Relaxed structures: Ccce AuSn4(110) on Fm-3m NaBr(100)

2 cells of AuSn4(110) on 5 of NaBr(100), with [1-1-2] along [01-3]; the film is strained by +1.1% and −2.4% in the plane and +1.1% along its normal. The learned potential PET-MAD placed the film on the substrate, for up to three pairs of terminations. DFT then relaxed up to 6 Å on each side of the interface, with the rest of the substrate held and the rest of the film rigid, and the same atoms of each slab alone.

The interface (10 Au, 35 Br, 35 Na and 40 Sn atoms), relaxed in r2SCAN+rVV10:
120
Lattice="4.165 8.3299 0 -8.3299 4.165 0 0 0 48" pbc="T T F"
Br -2.081 2.077 7.077
Br -6.246 6.242 7.077
Br -2.081 6.242 7.077
Br 2.084 6.242 7.077
Br -2.081 10.407 7.077
Na -4.162 4.162 7.207
Na 0.003 4.162 7.207
Na -4.162 8.327 7.207
Na 0.003 8.327 7.207
Na -4.162 12.492 7.207
Na -2.074 2.085 10.068
Br -4.165 4.162 10.105
Br 0 4.162 10.105
Na -6.239 6.25 10.068
Na -2.074 6.25 10.068
Na 2.091 6.25 10.068
Br -4.165 8.327 10.105
Br 0 8.327 10.105
Na -2.074 10.415 10.068
Br -4.165 12.492 10.105
Na 0 0 13.038
Br -2.083 2.083 13.038
Na -4.165 4.165 13.038
Na 0 4.165 13.038
Br -6.247 6.247 13.038
Br -2.083 6.247 13.038
Br 2.083 6.247 13.038
Na -4.165 8.33 13.038
Na 0 8.33 13.038
Br -2.083 10.412 13.038
Br 0 0 15.983
Na -2.083 2.083 15.983
Br -4.165 4.165 15.983
Br 0 4.165 15.983
Na -6.247 6.247 15.983
Na -2.083 6.247 15.983
Na 2.083 6.247 15.983
Br -4.165 8.33 15.983
Br 0 8.33 15.983
Na -2.083 10.412 15.983
Na 0 0 18.928
Br -2.083 2.083 18.928
Na -4.165 4.165 18.928
Na 0 4.165 18.928
Br -6.247 6.247 18.928
Br -2.083 6.247 18.928
Br 2.083 6.247 18.928
Na -4.165 8.33 18.928
Na 0 8.33 18.928
Br -2.083 10.412 18.928
Br -4.153 4.154 21.842
Na -6.248 6.24 21.839
Na -2.066 2.065 21.891
Br -8.323 4.161 21.904
Br 0.004 4.173 21.858
Na -2.079 6.248 21.888
Na 2.104 6.247 21.862
Br -4.161 8.319 21.866
Br 0.008 8.319 21.866
Na -2.087 10.408 21.866
Na -0.027 4.141 24.74
Na -4.136 4.157 24.7
Br 2.124 6.246 24.83
Br -6.228 6.264 24.755
Na -4.125 8.304 24.796
Na -0.006 8.3 24.761
Br -2.09 10.372 24.797
Br -2.079 2.071 24.855
Na -8.293 4.181 24.938
Br -2.075 6.222 24.88
Sn -5.137 3.487 27.889
Sn 1.115 5.471 27.875
Sn -6.023 6.963 28.139
Sn 0.165 9.141 28.215
Au -1.24 6.765 28.292
Au -7.547 4.67 28.375
Sn -1.351 2.129 28.771
Sn -3.41 8.346 28.779
Sn -3.041 4.988 29.335
Sn 3.17 7.007 29.27
Sn 0.887 3.631 30.783
Sn -6.048 4.399 30.787
Sn 0.13 6.472 30.778
Au 1.503 8.921 30.829
Sn -1.249 9.86 30.804
Au -4.714 6.888 30.86
Sn -2.369 3.234 31.82
Sn -4.483 9.535 31.808
Sn -0.302 0.452 32.356
Sn -2.389 6.697 32.398
Sn -5.699 6.153 33.415
Sn 0.549 8.236 33.415
Au -0.043 2.998 33.626
Au -2.126 9.245 33.626
Sn -4.772 3.338 33.816
Sn 1.475 5.42 33.816
Sn -1.836 4.901 34.824
Sn -3.918 11.148 34.824
Sn -1.871 1.512 35.303
Sn -3.954 7.759 35.303
Sn 1.074 3.054 36.399
Sn -1.008 9.301 36.399
Au -3.649 3.352 36.526
Au 2.598 5.434 36.526
Sn -6.272 4.44 36.707
Sn -0.025 6.522 36.707
Sn -3.449 5.963 37.629
Sn 2.798 8.046 37.629
Sn -1.348 3.094 38.224
Sn -3.43 9.341 38.224
Au -7.235 3.646 39.235
Au -0.988 5.728 39.235
Sn -4.549 2.769 39.275
Sn 1.698 4.851 39.275
Sn -5.981 6.103 39.533
Sn 0.266 8.185 39.533
Sn -1.16 0.842 40.481
Sn -3.242 7.089 40.481
Sn -2.34 3.974 40.996
Sn -4.422 10.222 40.996

The strained slab of Ccce AuSn4(110) alone (10 Au and 40 Sn atoms), relaxed in r2SCAN+rVV10:
50
Lattice="4.165 8.3299 0 -8.3299 4.165 0 0 0 26.88" pbc="T T F"
Sn -5.085 3.418 6.807
Sn 1.162 5.5 6.807
Sn -5.985 6.979 7.122
Sn 0.263 9.062 7.122
Au -7.452 4.648 7.418
Au -1.204 6.73 7.418
Sn -1.291 2.079 7.802
Sn -3.374 8.326 7.802
Sn -3.025 4.911 8.298
Sn 3.223 6.993 8.298
Sn 0.918 3.58 9.698
Sn -1.164 9.828 9.697
Sn -5.981 4.354 9.791
Sn 0.266 6.437 9.791
Au -4.685 6.849 9.849
Au 1.562 8.932 9.849
Sn -2.338 3.242 10.824
Sn -4.42 9.489 10.824
Sn -0.238 0.461 11.368
Sn -2.32 6.709 11.367
Sn -5.641 6.163 12.405
Sn 0.607 8.246 12.405
Au 0.014 3.008 12.615
Au -2.068 9.255 12.615
Sn -4.714 3.348 12.806
Sn 1.533 5.43 12.806
Sn -1.778 4.91 13.814
Sn -3.861 11.158 13.814
Sn -1.814 1.522 14.292
Sn -3.896 7.769 14.292
Sn 1.132 3.064 15.389
Sn -0.95 9.311 15.389
Au -3.591 3.362 15.516
Au 2.656 5.444 15.516
Sn -6.215 4.45 15.697
Sn 0.033 6.532 15.697
Sn -3.391 5.973 16.619
Sn 2.856 8.055 16.619
Sn -1.29 3.104 17.214
Sn -3.373 9.351 17.214
Au -7.177 3.656 18.225
Au -0.93 5.738 18.225
Sn -4.491 2.779 18.264
Sn 1.756 4.861 18.264
Sn -5.924 6.112 18.523
Sn 0.324 8.195 18.523
Sn -1.102 0.852 19.471
Sn -3.184 7.099 19.471
Sn -2.282 3.984 19.986
Sn -4.364 10.231 19.986

The interface (10 Au, 35 Br, 35 Na and 40 Sn atoms), relaxed in r2SCAN+rVV10:
120
Lattice="4.165 8.3299 0 -8.3299 4.165 0 0 0 48" pbc="T T F"
Br -2.081 2.077 7
Br -6.246 6.242 7
Br -2.081 6.242 7
Br 2.084 6.242 7
Br -2.081 10.407 7
Na -4.162 4.162 7.13
Na 0.003 4.162 7.13
Na -4.162 8.327 7.13
Na 0.003 8.327 7.13
Na -4.162 12.492 7.13
Na -2.074 2.085 9.991
Br -4.165 4.162 10.029
Br 0 4.162 10.029
Na -6.239 6.25 9.991
Na -2.074 6.25 9.991
Na 2.091 6.25 9.991
Br -4.165 8.327 10.029
Br 0 8.327 10.029
Na -2.074 10.415 9.991
Br -4.165 12.492 10.029
Na 0 0 12.961
Br -2.083 2.083 12.961
Na -4.165 4.165 12.961
Na 0 4.165 12.961
Br -6.247 6.247 12.961
Br -2.083 6.247 12.961
Br 2.083 6.247 12.961
Na -4.165 8.33 12.961
Na 0 8.33 12.961
Br -2.083 10.412 12.961
Br 0 0 15.906
Na -2.083 2.083 15.906
Br -4.165 4.165 15.906
Br 0 4.165 15.906
Na -6.247 6.247 15.906
Na -2.083 6.247 15.906
Na 2.083 6.247 15.906
Br -4.165 8.33 15.906
Br 0 8.33 15.906
Na -2.083 10.412 15.906
Na 0 0 18.852
Br -2.083 2.083 18.852
Na -4.165 4.165 18.852
Na 0 4.165 18.852
Br -6.247 6.247 18.852
Br -2.083 6.247 18.852
Br 2.083 6.247 18.852
Na -4.165 8.33 18.852
Na 0 8.33 18.852
Br -2.083 10.412 18.852
Na -2.08 2.082 21.798
Br -4.158 4.166 21.793
Br -0.003 4.175 21.808
Na -6.256 6.241 21.797
Na 2.087 6.245 21.829
Na -2.091 6.251 21.841
Br -4.174 8.322 21.797
Br -0.001 8.321 21.79
Br 4.157 8.329 21.79
Na -2.085 10.412 21.763
Na -4.16 4.159 24.708
Na -0.038 4.202 24.718
Br -6.253 6.208 24.748
Na -4.187 8.329 24.715
Na -0.003 8.298 24.683
Br -2.104 10.412 24.663
Na -4.17 12.477 24.723
Br -2.068 2.076 24.753
Br 2.077 6.258 24.824
Br -2.111 6.26 24.863
Sn 1.556 3.704 27.793
Sn -0.623 9.958 27.776
Sn -2.002 2.577 28.399
Sn -4.003 8.791 28.457
Sn -3.337 5.926 28.696
Sn 2.907 8.075 28.794
Au -0.724 4.94 28.883
Au -2.836 11.217 28.914
Sn -0.071 7.516 29.409
Sn -6.347 5.454 29.46
Sn -4.505 2.723 30.53
Sn 1.746 4.821 30.544
Sn -2.654 7.607 31.285
Sn -0.56 1.392 31.383
Sn -1.729 4.124 31.437
Au -4.335 5.353 31.525
Au 1.913 7.451 31.541
Sn -3.827 10.334 31.476
Sn -6.039 7.161 32.755
Sn 0.18 9.234 32.761
Sn -6.146 3.827 33.211
Sn 0.102 5.91 33.211
Sn -3.205 5.385 34.215
Sn 3.043 7.467 34.215
Au 0.393 1.565 34.409
Au -1.69 7.812 34.409
Sn -2.28 2.57 34.617
Sn -4.363 8.817 34.617
Sn 0.689 4.156 35.632
Sn -1.394 10.403 35.632
Sn -5.596 5.673 36.035
Sn 0.652 7.756 36.035
Sn -0.444 1.059 37.338
Au -3.166 1.899 37.297
Sn -1.83 4.431 37.338
Sn -2.526 7.306 37.338
Au -5.249 8.146 37.297
Sn -3.913 10.678 37.338
Sn -4.862 3.933 38.296
Sn 1.386 6.016 38.296
Sn -6.882 6.77 39.252
Sn -0.635 8.853 39.252
Au -0.485 4.436 39.836
Au -2.567 10.684 39.836
Sn -2.031 2.107 40.002
Sn -4.114 8.354 40.002
Sn -2.937 5.596 40.233
Sn 3.31 7.679 40.233
Sn -5.709 4.647 41.071
Sn 0.538 6.729 41.071

The strained slab of Ccce AuSn4(110) alone (10 Au and 40 Sn atoms), relaxed in r2SCAN+rVV10:
50
Lattice="4.165 8.3299 0 -8.3299 4.165 0 0 0 26.88" pbc="T T F"
Sn 1.494 3.697 6.748
Sn -0.588 9.945 6.749
Sn -1.977 2.587 7.453
Sn -4.06 8.835 7.452
Sn -3.299 6.01 7.861
Sn 2.948 8.092 7.86
Au -0.706 4.956 7.978
Au -2.789 11.204 7.977
Sn -6.319 5.473 8.473
Sn -0.071 7.556 8.473
Sn -4.478 2.725 9.511
Sn 1.77 4.808 9.511
Sn -0.554 1.39 10.44
Sn -2.636 7.638 10.441
Sn -1.734 4.104 10.504
Sn -3.816 10.352 10.504
Au -4.335 5.351 10.579
Au 1.913 7.433 10.579
Sn -6.065 7.158 11.762
Sn 0.183 9.24 11.762
Sn -6.142 3.812 12.239
Sn 0.105 5.894 12.239
Sn -3.201 5.369 13.244
Sn 3.046 7.452 13.244
Au 0.396 1.549 13.437
Au -1.686 7.796 13.437
Sn -2.277 2.554 13.646
Sn -4.359 8.802 13.646
Sn 0.692 4.14 14.661
Sn -1.39 10.387 14.661
Sn -5.592 5.658 15.063
Sn 0.655 7.74 15.063
Au -3.163 1.883 16.325
Au -5.245 8.131 16.325
Sn -0.44 1.043 16.367
Sn -1.826 4.415 16.366
Sn -2.523 7.291 16.367
Sn -3.909 10.663 16.366
Sn -4.858 3.918 17.324
Sn 1.389 6 17.324
Sn -6.879 6.755 18.281
Sn -0.631 8.837 18.281
Au -0.481 4.421 18.864
Au -2.564 10.668 18.864
Sn -2.027 2.091 19.03
Sn -4.11 8.339 19.03
Sn -2.934 5.581 19.261
Sn 3.314 7.663 19.261
Sn -5.706 4.631 20.099
Sn 0.542 6.714 20.099

The interface (10 Au, 35 Br, 35 Na and 40 Sn atoms), relaxed in r2SCAN+rVV10:
120
Lattice="4.165 8.3299 0 -8.3299 4.165 0 0 0 48" pbc="T T F"
Br -2.081 2.077 6.646
Br -6.246 6.242 6.646
Br -2.081 6.242 6.646
Br 2.084 6.242 6.646
Br -2.081 10.407 6.646
Na -4.162 4.162 6.776
Na 0.003 4.162 6.776
Na -4.162 8.327 6.776
Na 0.003 8.327 6.776
Na -4.162 12.492 6.776
Na -2.074 2.085 9.637
Na -6.239 6.25 9.637
Na -2.074 6.25 9.637
Na 2.091 6.25 9.637
Na -2.074 10.415 9.637
Br -4.165 4.162 9.674
Br 0 4.162 9.674
Br -4.165 8.327 9.674
Br 0 8.327 9.674
Br -4.165 12.492 9.674
Na 0 0 12.607
Br -2.083 2.083 12.607
Na -4.165 4.165 12.607
Na 0 4.165 12.607
Br -6.247 6.247 12.607
Br -2.083 6.247 12.607
Br 2.083 6.247 12.607
Na -4.165 8.33 12.607
Na 0 8.33 12.607
Br -2.083 10.412 12.607
Br 0 0 15.552
Na -2.083 2.083 15.552
Br -4.165 4.165 15.552
Br 0 4.165 15.552
Na -6.247 6.247 15.552
Na -2.083 6.247 15.552
Na 2.083 6.247 15.552
Br -4.165 8.33 15.552
Br 0 8.33 15.552
Na -2.083 10.412 15.552
Na 0 0 18.497
Br -2.083 2.083 18.497
Na -4.165 4.165 18.497
Na 0 4.165 18.497
Br -6.247 6.247 18.497
Br -2.083 6.247 18.497
Br 2.083 6.247 18.497
Na -4.165 8.33 18.497
Na 0 8.33 18.497
Br -2.083 10.412 18.497
Br 0 0.013 21.444
Br -4.162 4.159 21.426
Na -2.08 6.249 21.448
Na 2.089 6.247 21.445
Na -6.246 6.256 21.436
Br -4.162 8.33 21.417
Br 0.011 8.332 21.441
Na -2.086 10.412 21.436
Na -2.077 2.085 21.494
Br -0.004 4.169 21.459
Na -4.154 4.151 24.306
Na -4.144 8.332 24.324
Na -0.005 8.346 24.342
Na -8.307 4.197 24.361
Na -0.004 4.16 24.398
Br -2.106 6.234 24.399
Br -6.233 6.303 24.375
Br 2.14 6.263 24.402
Br -2.091 10.389 24.365
Br -2.088 2.077 24.541
Sn -5.89 4.259 27.336
Sn 0.269 6.349 27.342
Sn -0.111 1.58 28.185
Sn -2.235 7.89 28.278
Au 0.838 4.092 28.825
Sn -5.001 6.766 28.815
Sn 1.288 8.841 28.782
Au -1.185 10.357 28.919
Sn 2.604 6.171 29.635
Sn -3.611 4.114 29.688
Sn -7.128 3.848 30.196
Sn -0.888 5.931 30.21
Sn 0.632 2.706 31.223
Sn -1.437 8.936 31.288
Sn -2.237 1.991 31.641
Au -5.186 5.561 31.594
Au 1.092 7.623 31.583
Sn -4.311 8.254 31.635
Sn -2.616 5.233 32.701
Sn -4.676 11.468 32.695
Sn -5.381 3.2 33.197
Sn 0.867 5.282 33.197
Sn -5.899 6.487 34.202
Sn 0.348 8.569 34.202
Au -2.784 2.908 34.395
Au -4.866 9.155 34.395
Sn -0.376 1.373 34.604
Sn -2.458 7.62 34.604
Sn -0.888 4.699 35.619
Sn -2.971 10.947 35.619
Sn -4.327 4.684 36.07
Sn 1.92 6.766 36.07
Sn -2.754 1.894 37.129
Sn -4.836 8.141 37.129
Au -0.406 0.249 37.204
Au -2.489 6.497 37.204
Sn 0.787 2.793 37.462
Sn -1.295 9.041 37.462
Sn -6.114 4.221 38.569
Sn 0.133 6.304 38.569
Sn -2.905 4.386 39.074
Sn -4.988 10.633 39.074
Au -0.275 3.809 39.841
Au -2.357 10.057 39.841
Sn -1.218 1.135 39.953
Sn -3.301 7.382 39.953
Sn -6.261 6.633 40.438
Sn -0.014 8.715 40.438
Sn -7.287 3.887 41.447
Sn -1.039 5.97 41.447

The strained slab of Ccce AuSn4(110) alone (10 Au and 40 Sn atoms), relaxed in r2SCAN+rVV10:
50
Lattice="4.165 8.3299 0 -8.3299 4.165 0 0 0 28" pbc="T T F"
Sn -5.923 4.25 6.893
Sn 0.324 6.333 6.893
Sn -0.116 1.591 7.844
Sn -2.199 7.838 7.844
Sn -4.977 6.73 8.408
Sn 1.27 8.812 8.409
Au 0.882 4.091 8.471
Au -1.201 10.339 8.471
Sn -3.626 4.087 9.257
Sn 2.622 6.169 9.256
Sn -7.12 3.82 9.771
Sn -0.873 5.902 9.771
Sn 0.641 2.658 10.845
Sn -1.442 8.905 10.845
Sn -2.233 1.958 11.239
Au -5.174 5.508 11.196
Au 1.074 7.59 11.196
Sn -4.315 8.206 11.239
Sn -2.604 5.168 12.287
Sn -4.687 11.415 12.286
Sn -5.384 3.147 12.797
Sn 0.863 5.229 12.797
Sn -5.902 6.434 13.802
Sn 0.345 8.516 13.802
Au -2.787 2.855 13.995
Au -4.87 9.102 13.995
Sn -0.379 1.32 14.204
Sn -2.462 7.567 14.204
Sn -0.892 4.646 15.219
Sn -2.974 10.893 15.219
Sn -4.331 4.631 15.67
Sn 1.917 6.713 15.67
Sn -2.757 1.841 16.729
Sn -4.84 8.088 16.729
Au -2.492 6.444 16.804
Au 3.755 8.526 16.804
Sn 0.784 2.74 17.062
Sn -1.299 8.988 17.062
Sn -6.118 4.168 18.169
Sn 0.13 6.251 18.169
Sn -2.909 4.332 18.674
Sn -4.991 10.58 18.674
Au -0.278 3.756 19.441
Au -2.361 10.004 19.441
Sn -1.222 1.082 19.553
Sn -3.304 7.33 19.553
Sn -6.265 6.58 20.038
Sn -0.017 8.662 20.038
Sn -7.29 3.834 21.047
Sn -1.043 5.917 21.047
